Relaxed surfaces of TaTe2 (P-3m1)

Miller indices refer to the conventional cell with roughly a = 3.7 Å, c = 6.7 Å. A slab's termination, or an adsorbate's site, needn't be the most stable one. Unless it was free, the lattice is the bulk crystal's, which may come from another functional.

A (0001) slab (2 Ta and 4 Te atoms), relaxed in r2SCAN+rVV10:
6
Lattice="3.7008 0 0 -1.8504 3.205 0 0 0 25.4015" pbc="T T F"
Te 1.85 1.068 7.46
Ta 0 0 9.268
Te 0 2.137 11.055
Te 1.85 1.068 14.346
Ta 0 0 16.133
Te 0 2.137 17.941
